Relaxed surfaces of Ti3GaAl2 (P-3m1)

Miller indices refer to the conventional cell with roughly a = 4.5 Å, c = 5.4 Å. A slab's termination, or an adsorbate's site, needn't be the most stable one. Unless it was free, the lattice is the bulk crystal's, which may come from another functional.

A (10-12) slab (10 Al, 5 Ga and 15 Ti atoms, net moment 3.2 μB), relaxed in r2SCAN with the first 6 atoms held:
30
Lattice="4.5133 0 0 0 9.5216 0 0 0 23.8731" pbc="T T F"
Al 0 1.396 11.813
Ti 2.257 6.178 11.844
Ga 0 4.656 11.937
Ti 2.257 9.416 11.937
Ti 2.257 3.133 12.029
Al 0 7.915 12.06
Ga 0 1.387 7.07
Al 0 7.937 7.09
Ti 2.257 2.861 7.446
Al 0 4.75 7.452
Ti 2.257 6.494 7.623
Ti 2.257 9.503 7.633
Ti 0 3.019 9.595
Al 2.257 4.578 9.557
Ti 0 9.397 9.564
Ti 0 6.333 9.736
Ga 2.257 7.893 9.801
Al 2.257 1.581 9.857
Al 2.257 7.73 14.016
Ga 2.257 1.418 14.072
Ti 0 2.979 14.137
Al 2.257 4.733 14.316
Ti 0 6.292 14.278
Ti 0 9.436 14.309
Ti 2.257 9.33 16.24
Ti 2.257 2.818 16.25
Al 0 4.561 16.421
Ti 2.257 6.45 16.427
Al 0 1.374 16.783
Ga 0 7.924 16.803

A (11-20) slab (10 Al, 5 Ga and 15 Ti atoms, net moment 1.2 μB), relaxed in r2SCAN with the first 6 atoms held:
30
Lattice="5.4362 0 0 0 7.8172 0 0 0 23.7265" pbc="T T F"
Ti 1.925 1.303 11.863
Al 4.681 1.303 11.863
Ti 0 3.909 11.863
Ga 2.718 3.909 11.863
Al 0.756 6.514 11.863
Ti 3.511 6.514 11.863
Al 4.718 1.228 7.154
Ga 2.718 3.909 7.167
Al 0.718 6.589 7.154
Ti 0 3.909 7.335
Ti 1.993 1.319 7.481
Ti 3.443 6.498 7.481
Ti 0 0 9.578
Al 0.828 2.61 9.612
Ti 3.583 2.602 9.589
Ti 1.853 5.215 9.589
Al 4.608 5.208 9.612
Ga 2.718 0 9.665
Ti 0 0 14.149
Ga 2.718 0 14.062
Al 0.828 2.61 14.115
Ti 3.583 2.602 14.137
Ti 1.853 5.215 14.137
Al 4.608 5.208 14.115
Ti 1.993 1.319 16.246
Ti 3.443 6.498 16.246
Ti 0 3.909 16.391
Al 4.718 1.228 16.573
Ga 2.718 3.909 16.559
Al 0.718 6.589 16.573

A (10-13) slab (28 Al, 14 Ga and 42 Ti atoms, net moment 10.1 μB), relaxed in r2SCAN with the first 32 atoms held:
84
Lattice="9.0265 0 0 2.2566 12.9247 0 0 0 26.2079" pbc="T T F"
Ti 4.513 8.491 10.981
Ti 9.027 8.491 10.981
Al 2.257 10.165 11.494
Al 6.77 10.165 11.494
Ti 4.513 11.665 11.631
Ti 9.027 11.665 11.631
Al 4.513 0.24 11.769
Al 9.027 0.24 11.769
Ti 2.257 1.914 12.282
Ti 6.77 1.914 12.282
Ga 4.513 3.43 12.453
Ga 9.027 3.43 12.453
Ti 2.257 4.945 12.625
Ti 6.77 4.945 12.625
Al 4.513 6.619 13.138
Al 9.027 6.619 13.138
Ti 2.257 8.119 13.275
Ti 6.77 8.119 13.275
Al 4.513 9.619 13.413
Al 9.027 9.619 13.413
Ti 2.257 11.293 13.926
Ti 6.77 11.293 13.926
Ga 4.513 12.808 14.097
Ga 9.027 12.808 14.097
Ti 4.513 1.399 14.269
Ti 9.027 1.399 14.269
Al 2.257 3.073 14.782
Al 6.77 3.073 14.782
Ti 4.513 4.573 14.919
Ti 9.027 4.573 14.919
Al 2.257 6.073 15.057
Al 6.77 6.073 15.057
Ti 3.948 12.572 7.495
Ga 8.287 0.856 7.554
Ga 3.834 1.295 7.698
Ti 1.317 2.602 7.728
Ti 6.35 2.697 7.898
Al 3.779 4 7.917
Al 8.393 4.54 8.02
Ti 5.913 5.856 8.283
Al 8.429 7.181 8.444
Al 3.883 7.634 8.379
Ti 1.84 5.828 8.488
Ga 4.073 10.221 8.831
Ti 1.591 9.03 8.928
Ti 6.467 8.943 9.039
Ga 8.515 10.693 9.045
Ti 6.164 11.92 9.313
Ti 2.088 11.904 9.394
Al 6.435 0.458 9.54
Al 2.023 0.9 9.849
Ti 8.62 2.274 9.927
Ti 4.557 2.375 10.064
Al 2.079 3.622 10.119
Al 6.681 4.091 10.144
Ti 4.272 5.431 10.488
Ti 9.048 5.444 10.637
Ga 6.714 6.872 10.719
Ga 2.228 7.1 10.784
Ti 9.057 7.75 15.563
Ti 4.752 7.779 15.577
Ga 2.436 9.096 15.634
Ga 6.977 9.412 15.806
Ti 4.664 10.803 15.865
Ti 9.423 10.787 16.009
Al 7.122 12.25 16.348
Ti 7.066 1.097 16.53
Ti 2.945 1.161 16.588
Al 2.716 12.648 16.59
Al 0.526 2.448 16.884
Al 5.096 2.877 16.997
Ti 2.669 4.245 17.142
Ti 7.508 4.299 17.128
Ga 5.143 5.555 17.466
Ga 9.688 5.913 17.504
Ti 7.183 7.316 17.529
Ti 3.028 7.243 17.551
Ti 2.659 10.224 17.912
Al 5.187 9.106 18.138
Al 9.672 8.48 18.223
Ti 7.683 10.339 18.231
Al 5.178 11.874 18.299
Al 9.723 12.17 18.452
Ti 5.094 0.64 18.616
